Relaxed surfaces of TbNi2Al (P63/mmc)

Miller indices refer to the conventional cell with roughly a = 4.1 Å, c = 9.0 Å. A slab's termination, or an adsorbate's site, needn't be the most stable one. Unless it was free, the lattice is the bulk crystal's, which may come from another functional.

A (0001) slab (2 Al, 4 Ni and 2 Tb atoms), relaxed in r2SCAN with the first 4 atoms held:
8
Lattice="4.1227 0 0 -2.0614 3.5704 0 0 0 22.624" pbc="T T F"
Tb 0 2.38 10.453
Ni 2.061 1.19 12.171
Al 0 0 12.693
Ni 0 2.38 13.215
Ni 0 2.38 7.876
Al 0 0 8.134
Ni 2.061 1.19 8.584
Tb 2.061 1.19 14.72

A (0001) slab (2 Al, 4 Ni and 2 Tb atoms), relaxed in r2SCAN with the first 4 atoms held:
8
Lattice="4.1227 0 0 -2.0614 3.5704 0 0 0 22.624" pbc="T T F"
Ni 0 2.38 6.626
Al 0 0 6.884
Ni 2.061 1.19 7.334
Tb 0 2.38 9.203
Ni 2.061 1.19 10.916
Al 0 0 11.436
Ni 0 2.38 12.064
Tb 2.061 1.19 13.492

A (0001) slab with CO added as an adsorbate (6 Al, 1 C, 12 Ni, 1 O and 6 Tb atoms), relaxed in r2SCAN with the first 12 atoms held:
26
Lattice="0 7.1408 0 -6.1841 3.5704 0 0 0 22.624" pbc="T T F"
Ni -4.123 2.38 6.626
Ni 0 2.38 6.626
Ni -2.061 5.951 6.626
Al 0 0 6.884
Al -2.061 3.57 6.884
Al -4.123 7.141 6.884
Ni -2.061 1.19 7.334
Ni -4.123 4.761 7.334
Ni 0 4.761 7.334
Tb -4.123 2.38 9.203
Tb 0 2.38 9.203
Tb -2.061 5.951 9.203
Ni -4.113 4.77 10.928
Ni -0.033 4.782 10.947
Ni -2.063 8.297 10.946
Al -6.159 3.588 11.408
Al -2.065 3.554 11.449
Al -4.142 7.151 11.449
Ni -4.123 2.38 12.039
Ni -0.003 2.386 12.04
Ni -2.06 5.957 12.063
Tb -2.005 1.18 13.618
Tb -4.1 4.777 13.593
Tb -6.167 8.391 13.617
C -2.147 5.904 14.078
O -1.097 6.51 14.718
